Relaxed structures from a DFT study of O2 adsorbed on Ru(0001) precovered with 11.8 O per nm²

They can include metastable forms and reference structures, such as a clean host or a free molecule. Learned potentials proposed many of the starting structures, and made any amorphous part.

A slab (O14Ru64), relaxed in rev-vdW-DF2 with the first 32 atoms held:
78
Lattice="10.8425 0 0 -5.4212 9.3898 0 0 0 22.5" pbc="T T F"
Ru 0 1.565 6
Ru 2.711 1.565 6
Ru 5.421 1.565 6
Ru 8.132 1.565 6
Ru -1.355 3.912 6
Ru 1.355 3.912 6
Ru 4.066 3.912 6
Ru 6.777 3.912 6
Ru -2.711 6.26 6
Ru 0 6.26 6
Ru 2.711 6.26 6
Ru 5.421 6.26 6
Ru -4.066 8.607 6
Ru -1.355 8.607 6
Ru 1.355 8.607 6
Ru 4.066 8.607 6
Ru 1.355 0.783 8.138
Ru 4.066 0.783 8.138
Ru 6.777 0.783 8.138
Ru 9.487 0.783 8.138
Ru 0 3.13 8.138
Ru 2.711 3.13 8.138
Ru 5.421 3.13 8.138
Ru 8.132 3.13 8.138
Ru -1.355 5.477 8.138
Ru 1.355 5.477 8.138
Ru 4.066 5.477 8.138
Ru 6.777 5.477 8.138
Ru -2.711 7.825 8.138
Ru 0 7.825 8.138
Ru 2.711 7.825 8.138
Ru 5.421 7.825 8.138
Ru 4.069 3.92 10.243
Ru 6.769 3.92 10.247
Ru -2.727 6.277 10.239
Ru 2.714 6.284 10.248
Ru -0.012 1.548 10.274
Ru 2.701 1.555 10.258
Ru 5.415 1.569 10.292
Ru 8.137 1.56 10.265
Ru -1.363 3.925 10.287
Ru 1.347 3.922 10.268
Ru -0.013 6.257 10.28
Ru 5.411 6.261 10.304
Ru -4.056 8.614 10.261
Ru -1.38 8.605 10.267
Ru 1.368 8.602 10.267
Ru 4.039 8.615 10.268
Ru 2.714 3.119 12.387
Ru 8.146 3.128 12.414
Ru 0.025 3.228 12.406
Ru 1.296 5.409 12.415
Ru 4.072 5.478 12.407
Ru 6.753 5.476 12.393
Ru 0 7.81 12.404
Ru 5.413 7.798 12.412
Ru 1.364 0.806 12.47
Ru 4.057 0.777 12.485
Ru 6.787 0.776 12.485
Ru 9.479 0.805 12.479
Ru 5.422 3.167 12.464
Ru -1.309 5.442 12.489
Ru -2.726 7.815 12.457
Ru 2.7 7.795 12.466
O -0.004 1.667 13.633
O -2.757 6.231 13.624
O 2.681 6.196 13.628
O 2.687 1.625 13.69
O 5.423 1.583 13.666
O 8.159 1.623 13.699
O 4.028 3.96 13.659
O 6.815 3.963 13.658
O -1.335 8.533 13.669
O 1.327 8.533 13.678
O -4.109 8.559 13.668
O 4.09 8.551 13.668
O 0.52 4.398 14.077
O -0.679 5.097 14.364

A slab (O14Ru64), relaxed in rev-vdW-DF2 with the first 32 atoms held:
78
Lattice="10.8425 0 0 -5.4212 9.3898 0 0 0 22.5" pbc="T T F"
Ru 0 1.565 6
Ru 2.711 1.565 6
Ru 5.421 1.565 6
Ru 8.132 1.565 6
Ru -1.355 3.912 6
Ru 1.355 3.912 6
Ru 4.066 3.912 6
Ru 6.777 3.912 6
Ru -2.711 6.26 6
Ru 0 6.26 6
Ru 2.711 6.26 6
Ru 5.421 6.26 6
Ru -4.066 8.607 6
Ru -1.355 8.607 6
Ru 1.355 8.607 6
Ru 4.066 8.607 6
Ru 1.355 0.783 8.138
Ru 4.066 0.783 8.138
Ru 6.777 0.783 8.138
Ru 9.487 0.783 8.138
Ru 0 3.13 8.138
Ru 2.711 3.13 8.138
Ru 5.421 3.13 8.138
Ru 8.132 3.13 8.138
Ru -1.355 5.477 8.138
Ru 1.355 5.477 8.138
Ru 4.066 5.477 8.138
Ru 6.777 5.477 8.138
Ru -2.711 7.825 8.138
Ru 0 7.825 8.138
Ru 2.711 7.825 8.138
Ru 5.421 7.825 8.138
Ru 2.713 1.568 10.25
Ru -1.364 8.609 10.247
Ru 4.069 8.605 10.25
Ru -0.011 1.569 10.251
Ru 5.416 1.575 10.268
Ru 8.128 1.577 10.271
Ru -1.374 3.92 10.267
Ru 1.351 3.91 10.284
Ru 4.074 3.923 10.268
Ru 6.772 3.908 10.283
Ru -2.711 6.255 10.26
Ru -0.022 6.256 10.27
Ru 2.727 6.255 10.269
Ru 5.411 6.257 10.262
Ru -4.072 8.595 10.27
Ru 1.353 8.61 10.292
Ru 1.353 0.799 12.326
Ru 4.018 0.777 12.397
Ru 9.532 0.778 12.397
Ru 0.088 3.086 12.422
Ru 2.618 3.083 12.42
Ru 1.355 5.472 12.403
Ru -2.747 7.859 12.411
Ru 5.456 7.858 12.414
Ru 6.775 0.782 12.489
Ru 5.385 3.111 12.474
Ru 8.16 3.112 12.474
Ru -1.336 5.466 12.476
Ru 4.044 5.464 12.479
Ru 6.773 5.502 12.471
Ru -0.01 7.829 12.497
Ru 2.722 7.828 12.497
O 5.332 1.549 13.668
O 8.219 1.549 13.668
O 3.966 3.848 13.653
O -1.261 3.851 13.65
O 6.774 3.909 13.668
O 0.031 6.207 13.679
O 2.677 6.206 13.681
O -2.723 6.32 13.664
O 5.432 6.32 13.67
O 1.355 8.616 13.701
O -1.479 8.669 13.674
O 4.19 8.671 13.676
O 1.354 2.689 14.08
O 1.351 1.266 14.259

A slab (O14Ru64), relaxed in rev-vdW-DF2 with the first 32 atoms held:
78
Lattice="10.8425 0 0 -5.4212 9.3898 0 0 0 22.5" pbc="T T F"
Ru 0 1.565 6
Ru 2.711 1.565 6
Ru 5.421 1.565 6
Ru 8.132 1.565 6
Ru -1.355 3.912 6
Ru 1.355 3.912 6
Ru 4.066 3.912 6
Ru 6.777 3.912 6
Ru -2.711 6.26 6
Ru 0 6.26 6
Ru 2.711 6.26 6
Ru 5.421 6.26 6
Ru -4.066 8.607 6
Ru -1.355 8.607 6
Ru 1.355 8.607 6
Ru 4.066 8.607 6
Ru 1.355 0.783 8.138
Ru 4.066 0.783 8.138
Ru 6.777 0.783 8.138
Ru 9.487 0.783 8.138
Ru 0 3.13 8.138
Ru 2.711 3.13 8.138
Ru 5.421 3.13 8.138
Ru 8.132 3.13 8.138
Ru -1.355 5.477 8.138
Ru 1.355 5.477 8.138
Ru 4.066 5.477 8.138
Ru 6.777 5.477 8.138
Ru -2.711 7.825 8.138
Ru 0 7.825 8.138
Ru 2.711 7.825 8.138
Ru 5.421 7.825 8.138
Ru 2.707 1.552 10.243
Ru -1.362 8.613 10.245
Ru 4.071 8.602 10.246
Ru -0.004 1.583 10.267
Ru 5.417 1.57 10.262
Ru 8.126 1.583 10.267
Ru -1.362 3.913 10.263
Ru 1.312 3.918 10.288
Ru 4.069 3.918 10.255
Ru 6.769 3.914 10.279
Ru -2.717 6.257 10.261
Ru -0.015 6.26 10.27
Ru 2.717 6.263 10.265
Ru 5.416 6.256 10.264
Ru -4.072 8.604 10.275
Ru 1.352 8.608 10.295
Ru 2.714 3.128 12.303
Ru 1.367 0.815 12.364
Ru 4.018 0.781 12.401
Ru 9.524 0.768 12.377
Ru 1.356 5.46 12.415
Ru -2.741 7.865 12.406
Ru 5.458 7.86 12.412
Ru 6.779 0.783 12.484
Ru 0.121 3.064 12.527
Ru 5.396 3.118 12.482
Ru 8.153 3.118 12.476
Ru -1.33 5.474 12.467
Ru 4.048 5.457 12.484
Ru 6.772 5.502 12.474
Ru -0.006 7.831 12.501
Ru 2.73 7.826 12.499
O -1.288 3.889 13.647
O 5.343 1.548 13.666
O 8.224 1.547 13.658
O 3.939 3.829 13.676
O 6.779 3.917 13.68
O 0.034 6.209 13.681
O 2.681 6.202 13.684
O -2.717 6.324 13.655
O 5.437 6.325 13.673
O 1.364 8.617 13.698
O -1.476 8.671 13.677
O 4.194 8.676 13.675
O 1.22 1.181 14.284
O 0.609 2.399 14.374

A slab (O14Ru64), relaxed in rev-vdW-DF2 with the first 32 atoms held:
78
Lattice="10.8425 0 0 -5.4212 9.3898 0 0 0 22.5" pbc="T T F"
Ru 0 1.565 6
Ru 2.711 1.565 6
Ru 5.421 1.565 6
Ru 8.132 1.565 6
Ru -1.355 3.912 6
Ru 1.355 3.912 6
Ru 4.066 3.912 6
Ru 6.777 3.912 6
Ru -2.711 6.26 6
Ru 0 6.26 6
Ru 2.711 6.26 6
Ru 5.421 6.26 6
Ru -4.066 8.607 6
Ru -1.355 8.607 6
Ru 1.355 8.607 6
Ru 4.066 8.607 6
Ru 1.355 0.783 8.138
Ru 4.066 0.783 8.138
Ru 6.777 0.783 8.138
Ru 9.487 0.783 8.138
Ru 0 3.13 8.138
Ru 2.711 3.13 8.138
Ru 5.421 3.13 8.138
Ru 8.132 3.13 8.138
Ru -1.355 5.477 8.138
Ru 1.355 5.477 8.138
Ru 4.066 5.477 8.138
Ru 6.777 5.477 8.138
Ru -2.711 7.825 8.138
Ru 0 7.825 8.138
Ru 2.711 7.825 8.138
Ru 5.421 7.825 8.138
Ru -1.361 3.93 10.242
Ru 4.077 3.929 10.245
Ru 5.42 1.545 10.267
Ru -0.003 1.556 10.265
Ru 2.717 1.556 10.258
Ru 8.125 1.558 10.27
Ru 1.339 3.933 10.275
Ru 6.775 3.928 10.277
Ru -2.703 6.27 10.26
Ru -0.002 6.259 10.259
Ru 2.699 6.27 10.253
Ru 5.424 6.253 10.287
Ru -4.05 8.614 10.267
Ru -1.367 8.618 10.274
Ru 1.363 8.611 10.288
Ru 4.045 8.604 10.268
Ru 2.679 3.134 12.312
Ru 8.121 3.128 12.41
Ru 0.017 3.151 12.404
Ru 5.396 3.214 12.397
Ru 1.376 5.415 12.4
Ru 4.101 5.389 12.407
Ru -1.331 5.452 12.445
Ru 5.421 7.816 12.414
Ru 1.361 0.808 12.473
Ru 4.056 0.809 12.488
Ru 6.781 0.814 12.478
Ru 9.479 0.77 12.501
Ru 6.709 5.44 12.48
Ru -2.72 7.835 12.467
Ru 0 7.826 12.497
Ru 2.74 7.795 12.486
O 5.423 1.673 13.641
O -1.361 3.895 13.645
O 2.753 6.136 13.642
O -2.722 6.229 13.619
O 0.027 1.63 13.664
O 8.101 1.629 13.691
O 2.708 1.725 13.675
O 0.054 6.187 13.663
O 4.111 8.53 13.702
O -4.097 8.566 13.674
O -1.369 8.615 13.705
O 1.373 8.611 13.68
O 4.89 4.376 14.067
O 6.081 5.078 14.359

A slab (O14Ru64, net moment 1.9 μB), relaxed in rev-vdW-DF2 with the first 32 atoms held:
78
Lattice="10.8425 0 0 -5.4212 9.3898 0 0 0 22.5" pbc="T T F"
Ru 0 1.565 6
Ru 2.711 1.565 6
Ru 5.421 1.565 6
Ru 8.132 1.565 6
Ru -1.355 3.912 6
Ru 1.355 3.912 6
Ru 4.066 3.912 6
Ru 6.777 3.912 6
Ru -2.711 6.26 6
Ru 0 6.26 6
Ru 2.711 6.26 6
Ru 5.421 6.26 6
Ru -4.066 8.607 6
Ru -1.355 8.607 6
Ru 1.355 8.607 6
Ru 4.066 8.607 6
Ru 1.355 0.783 8.138
Ru 4.066 0.783 8.138
Ru 6.777 0.783 8.138
Ru 9.487 0.783 8.138
Ru 0 3.13 8.138
Ru 2.711 3.13 8.138
Ru 5.421 3.13 8.138
Ru 8.132 3.13 8.138
Ru -1.355 5.477 8.138
Ru 1.355 5.477 8.138
Ru 4.066 5.477 8.138
Ru 6.777 5.477 8.138
Ru -2.711 7.825 8.138
Ru 0 7.825 8.138
Ru 2.711 7.825 8.138
Ru 5.421 7.825 8.138
Ru -0.008 1.584 10.258
Ru 2.704 1.569 10.313
Ru 5.413 1.584 10.258
Ru 8.126 1.569 10.313
Ru -1.341 3.904 10.255
Ru 1.335 3.91 10.258
Ru 4.08 3.904 10.256
Ru 6.756 3.91 10.258
Ru -2.719 6.279 10.258
Ru -0.006 6.264 10.312
Ru 2.702 6.279 10.258
Ru 5.415 6.263 10.313
Ru -4.052 8.599 10.256
Ru -1.376 8.605 10.258
Ru 1.369 8.599 10.256
Ru 4.045 8.605 10.258
Ru 1.373 0.79 12.427
Ru 4.045 0.795 12.43
Ru 6.795 0.791 12.427
Ru 9.466 0.794 12.43
Ru 2.713 3.11 12.427
Ru 8.133 3.11 12.427
Ru -1.338 5.485 12.423
Ru 1.334 5.489 12.43
Ru 4.084 5.485 12.427
Ru 6.755 5.489 12.43
Ru 0.002 7.805 12.426
Ru 5.423 7.805 12.427
Ru -0.003 3.132 12.461
Ru 5.418 3.132 12.462
Ru -2.715 7.827 12.461
Ru 2.707 7.827 12.461
O 0.002 1.556 13.658
O 5.423 1.555 13.658
O -1.363 3.917 13.664
O 1.365 3.914 13.658
O 4.058 3.917 13.665
O 6.786 3.915 13.659
O -2.708 6.25 13.657
O 2.713 6.25 13.658
O -4.074 8.611 13.665
O -1.347 8.611 13.658
O 1.347 8.612 13.664
O 4.075 8.61 13.658
O 0.053 6.289 15.611
O -0.837 5.79 16.279
